Relaxed crystal structures

Ba2Sb2Te5 (I4/mmm), relaxed in r2SCAN:
{"group": "I4/mmm", "cell": {"a": 8.339, "c": 9.2}, "sites": [["Ba", "4c", 0, 0.5, 0], ["Sb", "4e", 0, 0, 0.326], ["Te", "2a", 0, 0, 0], ["Te", "8f", 0.25, 0.25, 0.25]]}

Ba2Sb2Te5 (Pbam), relaxed in r2SCAN:
{"group": "Pbam", "cell": {"a": 9.284, "b": 30.428, "c": 4.674}, "sites": [["Ba", "4g", 0.9771, 0.1993, 0], ["Ba", "4g", 0.3339, 0.0652, 0], ["Sb", "4h", 0.5366, 0.1575, 0.5], ["Sb", "4h", 0.8586, 0.0584, 0.5], ["Te", "4h", 0.7018, 0.2335, 0.5], ["Te", "4g", 0.3622, 0.1858, 0], ["Te", "4h", 0.0941, 0.117, 0.5], ["Te", "4g", 0.7157, 0.1064, 0], ["Te", "2a", 0, 0, 0], ["Te", "2d", 0.5, 0, 0.5]]}

Ba2Sb2Te5 (Pnma), relaxed in r2SCAN:
{"group": "Pnma", "cell": {"a": 9.309, "b": 4.648, "c": 30.616}, "sites": [["Ba", "4c", 0.2274, 0.25, 0.2001], ["Ba", "4c", 0.5835, 0.25, 0.0709], ["Sb", "4c", 0.7904, 0.75, 0.1562], ["Sb", "4c", 0.1256, 0.75, 0.0564], ["Te", "4c", 0.9525, 0.75, 0.2322], ["Te", "4c", 0.6146, 0.25, 0.1869], ["Te", "4c", 0.3465, 0.75, 0.1185], ["Te", "4c", 0.9694, 0.25, 0.1051], ["Te", "4c", 0.2707, 0.25, 0.0028]]}

Ba2Sb2Te5 (Pnma), relaxed in r2SCAN:
{"group": "Pnma", "cell": {"a": 24.813, "b": 4.576, "c": 12.142}, "sites": [["Ba", "4c", 0.2129, 0.75, 0.185], ["Ba", "4c", 0.0854, 0.75, 0.5086], ["Sb", "4c", 0.1413, 0.25, 0.8763], ["Sb", "4c", 0.0367, 0.25, 0.1756], ["Te", "4c", 0.1738, 0.75, 0.7286], ["Te", "4c", 0.0804, 0.75, 0.0279], ["Te", "4c", 0.9799, 0.75, 0.3149], ["Te", "4c", 0.2421, 0.25, 0.9763], ["Te", "4c", 0.1284, 0.25, 0.3165]]}

Ba2Sb2Te5 (Pnnm), relaxed in r2SCAN:
{"group": "Pnnm", "cell": {"a": 9.096, "b": 30.124, "c": 9.961}, "sites": [["Ba", "8h", -0.0068, 0.2983, 0.248], ["Ba", "8h", 0.1546, 0.0648, 0.2498], ["Sb", "4g", 0.0743, 0.838, 0], ["Sb", "4g", 0.1235, 0.4394, 0], ["Sb", "4g", 0.3736, 0.9425, 0], ["Sb", "4g", 0.4382, 0.3451, 0], ["Te", "2a", 0, 0, 0], ["Te", "2b", 0, 0, 0.5], ["Te", "4f", 0, 0.5, 0.2967], ["Te", "4g", 0.1235, 0.6182, 0], ["Te", "4g", 0.2431, 0.7611, 0], ["Te", "4g", 0.2748, 0.2677, 0], ["Te", "4g", 0.3941, 0.1189, 0], ["Te", "8h", 0.1, 0.1825, 0.227], ["Te", "8h", 0.2312, 0.8938, 0.2901]]}

Ba2Sb2Te5 (P21/c), relaxed in r2SCAN:
{"group": "P2_1/n", "cell": {"a": 9.18, "b": 30.526, "c": 9.883, "beta": 90.13}, "sites": [["Ba", "4e", 0.2336, 0.2024, 0.6281], ["Ba", "4e", 0.2335, 0.2019, 0.1249], ["Ba", "4e", 0.5727, 0.0735, 0.624], ["Ba", "4e", 0.5846, 0.0719, 0.1276], ["Sb", "4e", 0.7908, 0.1626, 0.376], ["Sb", "4e", 0.7995, 0.1516, 0.8727], ["Sb", "4e", 0.1594, 0.0429, 0.3693], ["Sb", "4e", 0.1183, 0.062, 0.8749], ["Te", "4e", 0.9687, 0.2363, 0.3762], ["Te", "4e", 0.9508, 0.2301, 0.8767], ["Te", "4e", 0.3419, 0.1166, 0.371], ["Te", "4e", 0.3551, 0.1204, 0.88], ["Te", "4e", 0.6239, 0.1865, 0.6038], ["Te", "4e", 0.6235, 0.1854, 0.1475], ["Te", "4e", 0.9686, 0.1074, 0.6626], ["Te", "4e", 0.9658, 0.106, 0.0874], ["Te", "4e", 0.2709, -0.0003, 0.6028], ["Te", "4e", 0.2858, -0.0004, 0.142]]}

Ba2Sb2Te5 (P21212), relaxed in r2SCAN:
{"group": "P2_12_12", "cell": {"a": 9.251, "b": 30.043, "c": 4.915}, "sites": [["Ba", "4c", 0.9915, 0.2016, -0.0091], ["Ba", "4c", 0.343, 0.0661, 0.0197], ["Sb", "4c", 0.5451, 0.1561, 0.5703], ["Sb", "4c", 0.8676, 0.0585, 0.573], ["Te", "4c", 0.7126, 0.2319, 0.4953], ["Te", "4c", 0.3723, 0.1858, 1.0062], ["Te", "4c", 0.1035, 0.1168, 0.5044], ["Te", "4c", 0.7261, 0.1091, 0.9797], ["Te", "2a", 0, 0, 0.9708], ["Te", "2b", 0, 0.5, 0.4795]]}

Ba2Sb2Te5 (Pbam), relaxed in r2SCAN:
{"group": "Pbam", "cell": {"a": 9.124, "b": 30.065, "c": 9.944}, "sites": [["Ba", "8i", 0.0052, 0.2012, 0.2496], ["Ba", "8i", 0.3458, 0.065, 0.2493], ["Sb", "4g", 0.5534, 0.1568, 0], ["Sb", "4h", 0.5688, 0.1593, 0.5], ["Sb", "4h", 0.8732, 0.0611, 0.5], ["Sb", "4g", 0.8756, 0.0578, 0], ["Te", "2c", 0, 0.5, 0], ["Te", "2d", 0, 0.5, 0.5], ["Te", "4e", 0, 0, 0.2038], ["Te", "4h", 0.1214, 0.1179, 0.5], ["Te", "4g", 0.109, 0.1187, 0], ["Te", "4g", 0.7319, 0.2311, 0], ["Te", "4h", 0.7332, 0.2371, 0.5], ["Te", "8i", 0.3944, 0.1833, 0.2324], ["Te", "8i", 0.7299, 0.1073, 0.2901]]}

Ba2Sb2Te5 (C2221), relaxed in r2SCAN:
{"group": "C222_1", "cell": {"a": 4.86, "b": 15.285, "c": 20.224}, "sites": [["Ba", "4a", -0.0614, 0, 0], ["Ba", "4b", 0, 0.4955, 0.25], ["Sb", "8c", 0.0915, 0.2492, 0.1242], ["Te", "4b", 0, 0.1669, 0.25], ["Te", "8c", 0.0564, 0.3922, 0.5916], ["Te", "8c", 0.0218, 0.1188, 0.6466]]}

BaCaSb2Te5 (Cmcm), no spin, relaxed in r2SCAN:
{"group": "Cmcm", "cell": {"a": 4.495, "b": 15.034, "c": 18.852}, "sites": [["Ba", "4c", 0, 0.4775, 0.25], ["Ca", "4a", 0, 0, 0], ["Sb", "8f", 0, 0.2728, 0.605], ["Te", "4c", 0, 0.8057, 0.25], ["Te", "8f", 0, 0.0999, 0.1413], ["Te", "8f", 0, 0.3619, 0.0559]]}

Ba2Sb2Te5 (Pnnm), relaxed in r2SCAN+rVV10:
{"group": "Pnnm", "cell": {"a": 9.009, "b": 29.711, "c": 9.857}, "sites": [["Ba", "8h", 0.0013, 0.2993, 0.2474], ["Ba", "8h", 0.1592, 0.0652, 0.2495], ["Sb", "4g", 0.0664, 0.8391, 0], ["Sb", "4g", 0.132, 0.4419, 0], ["Sb", "4g", 0.3662, 0.9429, 0], ["Sb", "4g", 0.4478, 0.3463, 0], ["Te", "2a", 0, 0, 0], ["Te", "2b", 0, 0, 0.5], ["Te", "4f", 0, 0.5, 0.2945], ["Te", "4g", 0.1166, 0.6172, 0], ["Te", "4g", 0.2365, 0.7611, 0], ["Te", "4g", 0.2828, 0.2677, 0], ["Te", "4g", 0.3981, 0.1192, 0], ["Te", "8h", 0.1084, 0.1834, 0.2287], ["Te", "8h", 0.2259, 0.8948, 0.2867]]}

Ba2Sb2Te5 (P21), relaxed in r2SCAN:
{"group": "P2_1", "cell": {"a": 4.944, "b": 9.263, "c": 15.17, "beta": 97.78}, "sites": [["Ba", "2a", 0.0506, 0, 0.0948], ["Ba", "2a", 0.1515, 0.3387, 0.3633], ["Sb", "2a", 0.4243, 0.3878, 0.6163], ["Sb", "2a", 0.499, 0.0583, 0.8105], ["Te", "2a", 0.0491, 0.3824, 0.1289], ["Te", "2a", 0.1372, 0.7361, 0.2833], ["Te", "2a", 0.2825, 0.0288, 0.5064], ["Te", "2a", 0.3886, 0.6149, 0.7366], ["Te", "2a", 0.4814, 0.2219, 0.9634]]}

Ba2Sb2Te5 (P21), relaxed in r2SCAN:
{"group": "P2_1", "cell": {"a": 9.852, "b": 9.155, "c": 15.413, "beta": 98.71}, "sites": [["Ba", "2a", 0.0221, -0.0018, 0.0934], ["Ba", "2a", 0.5263, 0, 0.0969], ["Ba", "2a", 0.096, 0.3361, 0.3731], ["Ba", "2a", 0.5866, 0.3469, 0.3492], ["Sb", "2a", 0.2924, 0.5562, 0.1757], ["Sb", "2a", 0.8039, 0.5606, 0.1955], ["Sb", "2a", 0.3539, 0.9033, 0.3988], ["Sb", "2a", 0.8326, 0.8782, 0.3764], ["Te", "2a", 0.2552, 0.7331, 0.0272], ["Te", "2a", 0.764, 0.7152, 0.0392], ["Te", "2a", 0.3115, 0.1118, 0.2646], ["Te", "2a", 0.8222, 0.1202, 0.263], ["Te", "2a", 0.0527, 0.3855, 0.136], ["Te", "2a", 0.5063, 0.3884, 0.1246], ["Te", "2a", 0.0315, 0.7212, 0.2931], ["Te", "2a", 0.6025, 0.7346, 0.2798], ["Te", "2a", 0.1526, 0.0133, 0.5014], ["Te", "2a", 0.5925, 0.0309, 0.4987]]}
